Relaxed structures from a DFT study of Zr on C's site in SiC (P63mc); 4H polytype, quasi-cubic (k) C site, Zr relaxed off the site

They can include metastable forms, forms that only their symmetry keeps from distorting, and reference structures, such as a clean host or a free molecule. Many lattices were held, and may come from another functional.

A supercell with the defect (35 C, 36 Si and 1 Zr atoms, charge +1, net moment 1 μB), relaxed in r2SCAN:
72
Lattice="9.228 0 0 4.614 7.9917 0 0 0 10.0714" pbc="T T T"
Si 4.611 2.662 0.022
Si 7.71 2.674 0.027
Si 6.171 5.34 0.026
Si 12.306 5.347 0.021
Si 10.783 7.984 0.021
Zr 0.522 0.3 1.144
C 6.124 0.001 1.889
C 4.572 2.639 1.898
C 10.713 2.616 1.874
C 7.632 2.694 1.91
C 3.062 5.303 1.89
C 6.149 5.261 1.908
C 9.212 5.318 1.874
C 7.624 7.968 1.875
Si 3.04 1.754 2.527
Si 6.117 1.768 2.518
Si 4.589 4.412 2.518
Si 7.677 4.433 2.518
Si 10.75 4.426 2.488
Si 9.209 7.096 2.488
Si 12.38 7.147 2.484
Si 9.105 1.909 2.742
Si 6.205 6.929 2.741
C 3.06 1.766 4.418
C 6.148 1.779 4.417
C 4.615 4.434 4.417
C 7.694 4.442 4.41
C 10.767 4.448 4.379
C 9.237 7.099 4.379
C 12.316 7.111 4.428
C 9.214 1.822 4.571
C 6.185 7.068 4.57
Si -0.001 -0.001 5.027
Si 4.607 2.659 5.034
Si 10.78 2.705 5.039
Si 9.235 5.331 5.015
Si 12.3 5.33 5
Si 7.734 7.982 5.038
Si 10.767 7.986 5
Si 7.656 2.696 5.07
Si 6.163 5.282 5.07
C 4.615 2.664 6.931
C 7.669 2.703 6.935
C 10.782 2.712 6.899
C 6.176 5.29 6.935
C 9.236 5.332 6.907
C 12.288 5.313 6.893
C 7.74 7.98 6.899
C 10.745 7.984 6.894
C -0.001 -0.001 7.028
Si 1.678 0.968 7.439
Si 7.563 0.965 7.491
Si 4.617 6.067 7.491
Si 4.624 0.894 7.565
Si 6.139 3.544 7.603
Si 3.087 3.558 7.565
Si 9.229 3.567 7.551
Si 7.705 6.208 7.551
Si 10.767 6.216 7.552
Si 0.002 0.001 8.949
C 1.635 0.942 9.274
C 7.679 0.912 9.401
C 9.227 3.565 9.434
C 4.629 6.195 9.401
C 7.701 6.208 9.434
C 10.778 6.223 9.442
C 4.637 0.889 9.451
C 3.088 3.572 9.452
C 6.154 3.553 9.484
Si 10.765 2.701 10.036
Si 7.722 7.972 10.037
Si 9.237 5.333 10.07

A supercell with the defect (127 C, 128 Si and 1 Zr atoms, charge +1, net moment 1 μB), relaxed in r2SCAN:
256
Lattice="12.304 0 0 6.152 10.6556 0 0 0 20.1428" pbc="T T T"
Si 4.61 2.661 0.005
Si 7.686 2.66 0.009
Si 10.779 2.684 0.019
Si 6.147 5.326 0.009
Si 9.227 5.327 0.011
Si 12.302 5.34 0.003
Si 15.38 5.337 0.008
Si 7.714 7.992 0.019
Si 10.776 7.983 0.003
Si 13.846 7.994 0.007
Si 16.916 8 0.019
Si 15.386 10.65 0.019
Si 12.312 10.651 0.008
Zr 0.529 0.304 1.138
C 9.209 0.01 1.891
C 4.582 2.646 1.89
C 13.797 2.624 1.866
C 7.663 2.66 1.892
C 10.699 2.726 1.907
C 6.135 5.307 1.892
C 9.216 5.321 1.89
C 12.291 5.328 1.888
C 15.36 5.311 1.889
C 7.71 7.902 1.907
C 4.614 7.971 1.891
C 10.759 7.98 1.888
C 13.843 7.992 1.887
C 9.17 10.637 1.865
C 12.279 10.647 1.889
Si 3.044 1.758 2.536
Si 6.13 1.768 2.523
Si 9.199 1.78 2.529
Si 4.596 4.426 2.522
Si 7.677 4.433 2.525
Si 13.82 4.422 2.512
Si 10.737 4.467 2.532
Si 6.141 7.078 2.53
Si 9.237 7.065 2.532
Si 12.309 7.107 2.523
Si 15.383 7.101 2.522
Si 10.739 9.758 2.512
Si 13.84 9.771 2.522
Si 17.001 9.817 2.491
Si 12.174 1.921 2.738
Si 7.751 9.582 2.739
C 3.057 1.765 4.428
C 6.144 1.775 4.415
C 9.227 1.782 4.426
C 4.609 4.434 4.415
C 7.686 4.438 4.419
C 10.759 4.448 4.427
C 13.842 4.439 4.41
C 6.156 7.1 4.426
C 9.231 7.094 4.427
C 12.308 7.106 4.414
C 15.385 7.108 4.414
C 10.765 9.769 4.41
C 13.848 9.771 4.414
C 16.932 9.776 4.421
C 12.288 1.826 4.558
C 7.725 9.73 4.559
Si 4.606 2.66 5.042
Si 7.682 2.662 5.043
Si 6.146 5.323 5.043
Si 12.303 5.33 5.041
Si 15.38 5.332 5.036
Si 10.767 7.99 5.041
Si 13.847 7.995 5.036
Si 16.922 8.003 5.036
Si 12.307 10.654 5.036
Si 15.391 10.654 5.036
Si -0.001 0 5.068
Si 10.735 2.69 5.102
Si 13.847 2.684 5.086
Si 9.221 5.324 5.053
Si 7.697 7.952 5.102
Si 9.248 10.65 5.086
C 6.152 0 6.926
C 9.229 0.001 6.929
C 4.611 2.662 6.931
C 7.685 2.663 6.932
C 3.076 5.328 6.926
C 6.149 5.324 6.932
C 9.222 5.324 6.939
C 12.304 5.327 6.928
C 4.616 7.992 6.929
C 10.765 7.992 6.928
C 13.843 7.993 6.924
C 0.001 0.001 6.955
C 3.086 0.004 6.959
C 1.546 2.671 6.959
C 10.749 2.673 6.969
C 7.689 7.972 6.969
Si 1.539 0.889 7.574
Si 4.62 0.889 7.57
Si 7.691 0.886 7.556
Si 10.762 0.886 7.571
Si 6.147 3.549 7.558
Si 3.08 3.556 7.57
Si 9.214 3.553 7.578
Si 12.301 3.555 7.57
Si 4.612 6.217 7.556
Si 7.684 6.203 7.578
Si 10.763 6.214 7.557
Si 13.842 6.217 7.554
Si 6.149 8.877 7.571
Si 9.229 8.875 7.571
Si 12.305 8.879 7.554
Si 15.381 8.88 7.554
C 10.762 6.213 9.45
C 13.841 6.214 9.447
C 12.303 8.878 9.447
C 1.537 0.887 9.464
C 4.616 0.888 9.46
C 7.69 0.887 9.451
C 10.763 0.887 9.463
C 6.149 3.549 9.452
C 3.077 3.552 9.46
C 9.221 3.551 9.465
C 12.301 3.552 9.46
C 4.613 6.215 9.451
C 7.686 6.209 9.466
C 6.15 8.877 9.463
C 9.227 8.876 9.46
C 15.379 8.879 9.45
Si -0.001 -0.001 10.075
Si 6.154 -0.001 10.069
Si 1.538 2.665 10.075
Si 4.615 2.664 10.075
Si 7.686 2.662 10.074
Si 10.764 2.664 10.075
Si 3.077 5.33 10.069
Si 6.149 5.324 10.074
Si 9.226 5.326 10.076
Si 12.303 5.33 10.068
Si 7.689 7.989 10.075
Si 10.768 7.989 10.068
Si 13.842 7.991 10.065
Si 16.916 7.991 10.072
Si 9.229 10.654 10.075
Si 15.379 10.654 10.072
C 0.001 0 11.966
C 6.156 0.001 11.955
C 9.229 0 11.964
C 4.617 2.665 11.961
C 7.689 2.664 11.962
C 10.767 2.665 11.966
C 13.842 2.666 11.964
C 3.079 5.33 11.955
C 6.152 5.326 11.962
C 9.229 5.328 11.961
C 12.304 5.332 11.954
C 4.614 7.993 11.964
C 7.692 7.992 11.966
C 10.77 7.99 11.954
C 13.843 7.992 11.953
C 9.23 10.654 11.964
Si 3.081 1.779 12.579
Si 6.154 1.776 12.586
Si 9.226 1.779 12.582
Si 12.305 1.776 12.584
Si 4.615 4.442 12.586
Si 7.691 4.441 12.587
Si 10.769 4.446 12.58
Si 13.844 4.449 12.574
Si 6.153 7.101 12.582
Si 9.235 7.103 12.58
Si 12.308 7.106 12.58
Si 15.379 7.105 12.579
Si 7.69 9.769 12.584
Si 10.775 9.765 12.575
Si 13.842 9.766 12.579
Si 16.92 9.769 12.584
C 3.083 1.78 14.47
C 6.156 1.777 14.481
C 9.229 1.781 14.477
C 12.307 1.777 14.494
C 4.617 4.444 14.481
C 7.694 4.443 14.483
C 10.772 4.451 14.472
C 13.845 4.456 14.463
C 6.156 7.103 14.477
C 9.24 7.104 14.472
C 12.311 7.109 14.475
C 15.379 7.106 14.472
C 7.691 9.77 14.494
C 10.781 9.763 14.463
C 13.843 9.766 14.472
C 16.922 9.771 14.494
Si 0 0 15.085
Si 6.157 0 15.095
Si 9.216 0.002 15.081
Si 4.62 2.667 15.097
Si 7.689 2.667 15.103
Si 10.761 2.682 15.076
Si 13.852 2.689 15.063
Si 3.079 5.332 15.095
Si 6.154 5.326 15.103
Si 9.231 5.33 15.098
Si 12.308 5.337 15.094
Si 4.609 7.98 15.08
Si 7.703 7.979 15.076
Si 10.776 7.991 15.094
Si 13.844 7.993 15.099
Si 9.254 10.652 15.063
C 13.851 2.71 16.936
C 9.272 10.641 16.936
C 4.617 2.666 16.986
C 7.69 2.666 16.993
C 10.758 2.703 16.96
C 6.154 5.327 16.993
C 9.233 5.33 16.989
C 12.307 5.337 16.983
C 15.379 5.334 16.985
C 7.72 7.966 16.96
C 10.776 7.99 16.983
C 13.847 7.995 16.989
C 16.9 7.969 16.967
C 12.309 10.652 16.985
C 15.352 10.651 16.967
C 18.453 10.654 17.076
Si 1.678 0.969 17.492
Si 4.637 0.891 17.613
Si 7.672 0.892 17.629
Si 10.634 0.974 17.551
Si 3.09 3.57 17.613
Si 6.151 3.551 17.629
Si 9.214 3.568 17.63
Si 12.304 3.571 17.606
Si 4.608 6.198 17.629
Si 7.697 6.195 17.63
Si 10.769 6.217 17.624
Si 13.843 6.22 17.625
Si 6.161 8.721 17.551
Si 9.244 8.87 17.606
Si 12.308 8.878 17.625
Si 15.376 8.877 17.626
Si 0 -0.001 19.017
C 1.633 0.942 19.326
C 4.629 0.886 19.507
C 7.697 0.883 19.517
C 10.751 0.914 19.463
C 6.148 3.549 19.52
C 9.228 3.548 19.521
C 3.082 3.565 19.507
C 12.3 3.567 19.497
C 4.614 6.223 19.517
C 7.688 6.217 19.521
C 10.762 6.213 19.515
C 13.842 6.22 19.517
C 6.168 8.852 19.462
C 9.239 8.868 19.497
C 12.308 8.877 19.517
C 15.39 8.885 19.515
Si 13.84 2.702 20.099
Si 9.26 10.635 20.099

A supercell with the defect (35 C, 36 Si and 1 Zr atoms, charge +1, net moment 1 μB), relaxed in HSE06 with r2SCAN's correction to the forces for the k-mesh:
72
Lattice="9.2062 0 0 4.6031 7.9728 0 0 0 10.0483" pbc="T T T"
Si 4.597 2.654 0.026
Si 7.691 2.665 0.031
Si 6.153 5.328 0.031
Si 9.212 5.318 0
Si 12.275 5.335 0.025
Si 10.757 7.964 0.024
Zr 0.521 0.3 1.138
C 4.559 2.631 1.897
C 10.682 2.604 1.872
C 7.614 2.685 1.91
C 6.132 5.25 1.908
C 9.188 5.304 1.872
C 12.259 5.29 1.89
C 7.598 7.947 1.872
C 10.711 7.972 1.889
Si 3.031 1.75 2.523
Si 6.104 1.765 2.515
Si 4.58 4.404 2.515
Si 7.66 4.423 2.515
Si 10.725 4.415 2.483
Si 9.186 7.081 2.483
Si 12.356 7.134 2.477
Si 9.083 1.899 2.742
Si 6.185 6.916 2.741
C 3.058 1.768 4.41
C 6.139 1.781 4.409
C 4.61 4.429 4.409
C 7.682 4.438 4.402
C 10.747 4.444 4.37
C 9.221 7.088 4.37
C 12.294 7.101 4.417
C 9.198 1.824 4.568
C 6.176 7.058 4.567
Si 0.002 0.003 5.021
Si 4.598 2.656 5.025
Si 10.758 2.704 5.029
Si 9.216 5.322 5.004
Si 12.274 5.322 4.988
Si 7.72 7.967 5.028
Si 10.744 7.971 4.988
Si 7.639 2.694 5.061
Si 6.151 5.271 5.061
C 4.604 2.658 6.918
C 7.651 2.698 6.923
C 10.757 2.708 6.886
C 6.162 5.277 6.923
C 9.215 5.32 6.893
C 12.258 5.3 6.879
C 7.724 7.961 6.885
C 10.72 7.965 6.879
C -0.001 0 7.014
Si 1.673 0.964 7.419
Si 7.542 0.962 7.474
Si 9.205 3.557 7.536
Si 4.604 6.05 7.474
Si 7.684 6.191 7.536
Si 10.74 6.2 7.537
Si 4.612 0.89 7.551
Si 3.078 3.548 7.551
Si 6.122 3.533 7.591
Si 0.002 0.001 8.926
C 1.622 0.934 9.253
C 4.621 0.882 9.433
C 7.66 0.904 9.384
C 3.075 3.56 9.433
C 9.199 3.552 9.415
C 4.613 6.181 9.384
C 7.677 6.189 9.415
C 10.746 6.203 9.423
C 6.133 3.54 9.468
Si 10.736 2.692 10.016
Si 7.7 7.951 10.016

A supercell with the defect (35 C, 36 Si and 1 Zr atoms, charge +1, net moment 1 μB), relaxed in PBEsol with r2SCAN's correction to the forces for the k-mesh:
72
Lattice="9.2371 0 0 4.6185 7.9995 0 0 0 10.0796" pbc="T T T"
Si 4.612 2.663 0.026
Si 7.719 2.673 0.032
Si 6.174 5.348 0.031
Si 12.316 5.353 0.026
Si 10.794 7.991 0.026
Zr 0.534 0.308 1.134
C 4.571 2.639 1.904
C 10.712 2.606 1.876
C 7.638 2.692 1.915
C 6.149 5.267 1.913
C 9.218 5.322 1.876
C 12.299 5.31 1.897
C 7.615 7.972 1.877
C 10.748 7.998 1.896
Si 3.039 1.754 2.532
Si 6.121 1.77 2.524
Si 4.592 4.417 2.524
Si 7.686 4.439 2.523
Si 10.759 4.427 2.489
Si 9.214 7.104 2.489
Si 12.403 7.162 2.482
Si 9.111 1.908 2.754
Si 6.206 6.936 2.754
C 3.068 1.774 4.424
C 6.16 1.788 4.423
C 4.626 4.445 4.423
C 7.709 4.454 4.415
C 10.784 4.46 4.381
C 9.253 7.112 4.38
C 12.338 7.126 4.428
C 9.23 1.829 4.585
C 6.196 7.083 4.585
Si 0.002 0.003 5.042
Si 4.614 2.665 5.041
Si 10.795 2.715 5.044
Si 9.248 5.341 5.02
Si 12.315 5.341 5.002
Si 7.748 7.994 5.043
Si 10.781 7.998 5.003
Si 7.663 2.704 5.078
Si 6.172 5.288 5.078
C 4.62 2.666 6.94
C 7.676 2.708 6.946
C 10.793 2.719 6.907
C 6.184 5.293 6.945
C 9.246 5.337 6.914
C 12.297 5.317 6.899
C 7.753 7.985 6.906
C 10.754 7.99 6.9
C 4.618 7.998 7.031
Si 1.681 0.968 7.438
Si 7.567 0.964 7.499
Si 4.618 6.068 7.498
Si 4.627 0.893 7.576
Si 6.141 3.544 7.618
Si 3.089 3.559 7.576
Si 9.236 3.57 7.559
Si 7.711 6.211 7.559
Si 10.776 6.22 7.562
Si 0.003 0 8.948
C 1.632 0.939 9.28
C 7.688 0.905 9.419
C 9.23 3.565 9.443
C 4.628 6.203 9.418
C 7.704 6.208 9.443
C 4.637 0.884 9.465
C 3.086 3.572 9.465
C 6.155 3.552 9.501
C 10.783 6.225 9.453
Si 10.771 2.699 10.045
Si 7.723 7.977 10.046
Si 9.244 5.337 10.078
